Relaxed crystal structures

FrHgSb (P63/mmc), relaxed in r2SCAN+rVV10:
{"group": "P6_3/mmc", "cell": {"a": 4.866, "c": 11.907}, "sites": [["Fr", "2a", 0, 0, 0], ["Hg", "2c", "1/3", "2/3", 0.25], ["Sb", "2d", "1/3", "2/3", 0.75]]}

Fr4HgSb2 (R-3m), relaxed in r2SCAN+rVV10:
{"group": "R-3m", "cell": {"a": 6.537, "c": 31.422}, "sites": [["Hg", "3a", 0, 0, 0], ["Sb", "6c", 0, 0, 0.0847], ["Fr", "6c", 0, 0, 0.2072], ["Fr", "6c", 0, 0, 0.3737]]}

Fr2PtSb2 (Cmcm), relaxed in r2SCAN+rVV10:
{"group": "Cmcm", "cell": {"a": 7.619, "b": 15.143, "c": 6.943}, "sites": [["Fr", "4c", 0, 0.801, 0.25], ["Fr", "4c", 0, 0.3954, 0.25], ["Pt", "4a", 0, 0, 0], ["Sb", "8g", 0.184, 0.0961, 0.25]]}

FrPtTlSb2 (Cmcm), relaxed in r2SCAN:
{"group": "Cmcm", "cell": {"a": 7.833, "b": 13.645, "c": 7.042}, "sites": [["Tl", "4c", 0, 0.8331, 0.25], ["Fr", "4c", 0, 0.3849, 0.25], ["Pt", "4a", 0, 0, 0], ["Sb", "8g", 0.1791, 0.108, 0.25]]}

Fr2PtSb2 (Cmcm), relaxed in r2SCAN:
{"group": "Cmcm", "cell": {"a": 7.815, "b": 15.155, "c": 7.078}, "sites": [["Fr", "4c", 0, 0.8013, 0.25], ["Fr", "4c", 0, 0.3959, 0.25], ["Pt", "4a", 0, 0, 0], ["Sb", "8g", 0.1795, 0.0942, 0.25]]}

FrCsPtSb2 (Cmcm), relaxed in r2SCAN+rVV10:
{"group": "Cmcm", "cell": {"a": 7.593, "b": 14.886, "c": 6.908}, "sites": [["Cs", "4c", 0, 0.802, 0.25], ["Fr", "4c", 0, 0.3931, 0.25], ["Pt", "4a", 0, 0, 0], ["Sb", "8g", 0.1845, 0.0986, 0.25]]}

FrRaHgSb (F-43m), relaxed in r2SCAN:
{"group": "F-43m", "cell": {"a": 8.827}, "sites": [["Sb", "4a", 0, 0, 0], ["Hg", "4b", 0.5, 0.5, 0.5], ["Ra", "4c", 0.25, 0.25, 0.25], ["Fr", "4d", 0.75, 0.75, 0.75]]}

Fr2TlSb (Fm-3m), relaxed in r2SCAN:
{"group": "Fm-3m", "cell": {"a": 9.131}, "sites": [["Sb", "4a", 0, 0, 0], ["Tl", "4b", 0.5, 0.5, 0.5], ["Fr", "8c", 0.25, 0.25, 0.25]]}

Fr3KPt2BiSb3 (Pm), relaxed in r2SCAN+rVV10:
{"group": "Pm", "cell": {"a": 7.649, "b": 6.888, "c": 8.179, "beta": 116.53}, "sites": [["Pt", "2c", 0, 0.2501, 0], ["K", "1a", 0.8515, 0, 0.6273], ["Fr", "1a", 0.4298, 0, 0.7815], ["Sb", "1a", 0.9359, 0, 0.2116], ["Bi", "1a", 0.3104, 0, 0.1998], ["Fr", "1b", 0.2242, 0.5, 0.4037], ["Fr", "1b", 0.6448, 0.5, 0.2205], ["Sb", "1b", 0.1181, 0.5, 0.8187], ["Sb", "1b", 0.7379, 0.5, 0.7873]]}

Fr3RaPt2PbSb3 (Pm), relaxed in r2SCAN+rVV10:
{"group": "Pm", "cell": {"a": 7.975, "b": 6.797, "c": 8.112, "beta": 117.59}, "sites": [["Pt", "2c", 0, 0.2467, 0], ["Ra", "1a", 0.8489, 0, 0.6296], ["Fr", "1a", 0.4459, 0, 0.8117], ["Sb", "1a", 0.9507, 0, 0.2302], ["Pb", "1a", 0.3089, 0, 0.2099], ["Fr", "1b", 0.2381, 0.5, 0.4139], ["Fr", "1b", 0.6632, 0.5, 0.2124], ["Sb", "1b", 0.1289, 0.5, 0.8339], ["Sb", "1b", 0.742, 0.5, 0.7669]]}

Fr3RbPt2BiSb3 (Pm), relaxed in r2SCAN+rVV10:
{"group": "Pm", "cell": {"a": 7.642, "b": 6.921, "c": 8.281, "beta": 116.69}, "sites": [["Pt", "2c", 0, 0.2511, 0], ["Rb", "1a", 0.8383, 0, 0.6164], ["Fr", "1a", 0.4232, 0, 0.7811], ["Sb", "1a", 0.9322, 0, 0.2046], ["Bi", "1a", 0.3086, 0, 0.1976], ["Fr", "1b", 0.2195, 0.5, 0.4016], ["Fr", "1b", 0.6381, 0.5, 0.2162], ["Sb", "1b", 0.1134, 0.5, 0.8169], ["Sb", "1b", 0.735, 0.5, 0.7915]]}

Fr3NaPt2BiSb3 (Pm), relaxed in r2SCAN+rVV10:
{"group": "Pm", "cell": {"a": 7.857, "b": 6.832, "c": 7.85, "beta": 114.26}, "sites": [["Pt", "2c", 0, 0.2509, 0], ["Na", "1a", 0.9636, 0, 0.6848], ["Fr", "1a", 0.4948, 0, 0.778], ["Sb", "1a", 0.9576, 0, 0.2358], ["Bi", "1a", 0.3025, 0, 0.1783], ["Fr", "1b", 0.2555, 0.5, 0.4085], ["Fr", "1b", 0.6767, 0.5, 0.2287], ["Sb", "1b", 0.1398, 0.5, 0.8278], ["Sb", "1b", 0.7614, 0.5, 0.7733]]}

Fr3NaPt2Sb4 (Amm2), relaxed in r2SCAN+rVV10:
{"group": "Amm2", "cell": {"a": 6.815, "b": 7.648, "c": 14.368}, "sites": [["Pt", "4c", 0.2465, 0, 0], ["Na", "2a", 0, 0, 0.8335], ["Fr", "2a", 0, 0, 0.394], ["Sb", "4d", 0, 0.1845, 0.107], ["Fr", "2b", 0.5, 0, 0.2032], ["Fr", "2b", 0.5, 0, 0.6152], ["Sb", "4e", 0.5, 0.1833, 0.9003]]}

Fr3KPt2BiSb3 (P21/m), relaxed in r2SCAN+rVV10:
{"group": "P2_1/m", "cell": {"a": 7.61, "b": 6.859, "c": 14.669, "beta": 89.98}, "sites": [["Pt", "4f", 0.2205, -0.0043, 0.2374], ["K", "2e", 0.2694, 0.25, 0.0549], ["Sb", "2e", 0.0608, 0.25, 0.3438], ["Bi", "2e", 0.4387, 0.25, 0.3326], ["Fr", "2e", 0.7676, 0.25, 0.1305], ["Fr", "2e", 0.2612, 0.75, 0.4457], ["Sb", "2e", 0.0558, 0.75, 0.1297], ["Sb", "2e", 0.4257, 0.75, 0.1421], ["Fr", "2e", 0.7648, 0.75, 0.345]]}

Fr3KPt2BiSb3 (Pmn21), relaxed in r2SCAN+rVV10:
{"group": "Pmn2_1", "cell": {"a": 6.853, "b": 14.727, "c": 7.573}, "sites": [["Pt", "4b", 0.2548, 0.2371, 0.25], ["K", "2a", 0, 0.0546, 0.2656], ["Sb", "2a", 0, 0.3385, 0.0784], ["Bi", "2a", 0, 0.3378, 0.4585], ["Fr", "2a", 0, 0.1303, 0.7715], ["Fr", "2a", 0, 0.5543, 0.7715], ["Sb", "2a", 0, 0.8688, 0.5788], ["Sb", "2a", 0, 0.8608, 0.9503], ["Fr", "2a", 0, 0.6569, 0.277]]}
